Relaxed point defects in HoSeBr (Pmmn)

Each is one defect in a periodic cell, named by the atoms that it adds and removes. Nearby atoms may have rearranged, and its site needn't be the most stable one. Unless it was free, the lattice is the bulk crystal's, which may come from another functional.

S in place of one Br atom (Br15Ho16SSe16, charge +1), loosely relaxed in r2SCAN+rVV10:
48
Lattice="-8.1376 0 7.9226 -8.1376 0 -7.9226 0 -11.1779 7.9226" pbc="T T T"
Br -11.191 -1.397 -3.1
Br -7.123 -1.428 -3.068
Ho -13.203 -1.388 -1.182
Ho -9.174 -1.407 -1.184
Ho -5.066 -1.403 -1.189
Ho -9.05 -6.988 -1.053
Se -9.134 -4.195 -0.805
Se -5.106 -4.194 -0.809
Se -15.259 -1.401 0.807
Se -7.119 -1.393 0.807
Se -3.05 -1.396 0.834
Se -11.109 -6.988 0.919
Se -11.187 -1.397 0.854
Se -7.121 -6.986 0.975
Ho -7.122 -9.805 1.196
Ho -11.176 -4.163 1.181
Ho -7.118 -4.166 1.195
Ho -3.068 -4.164 1.183
Br -13.314 -4.315 2.97
Br -0.925 -4.311 2.968
Br -9.148 -9.741 3.11
Br -5.094 -9.738 3.11
Br -9.145 -4.237 3.108
Br -5.091 -4.229 3.112
Br -11.462 -6.99 4.759
Br -2.783 -6.982 4.76
Br -11.19 -1.397 4.819
Br -15.257 -6.987 4.901
Br -7.116 -1.366 4.855
S -7.12 -6.986 5.928
Ho -9.599 -6.988 6.666
Ho -4.642 -6.985 6.672
Ho -9.173 -1.392 6.733
Ho -13.327 -6.985 6.87
Se -9.256 -9.786 7.044
Se -4.993 -9.783 7.044
Se -9.249 -4.19 7.046
Se -4.987 -4.188 7.043
Se -13.246 -9.779 7.115
Se -0.999 -9.779 7.117
Se -7.122 -6.986 8.221
Se -11.266 -6.984 8.838
Ho -7.121 -9.852 8.917
Ho -7.119 -4.12 8.918
Ho -11.207 -9.809 9.102
Ho -3.039 -9.807 9.106
Br -9.065 -9.658 10.889
Br -5.179 -9.663 10.894
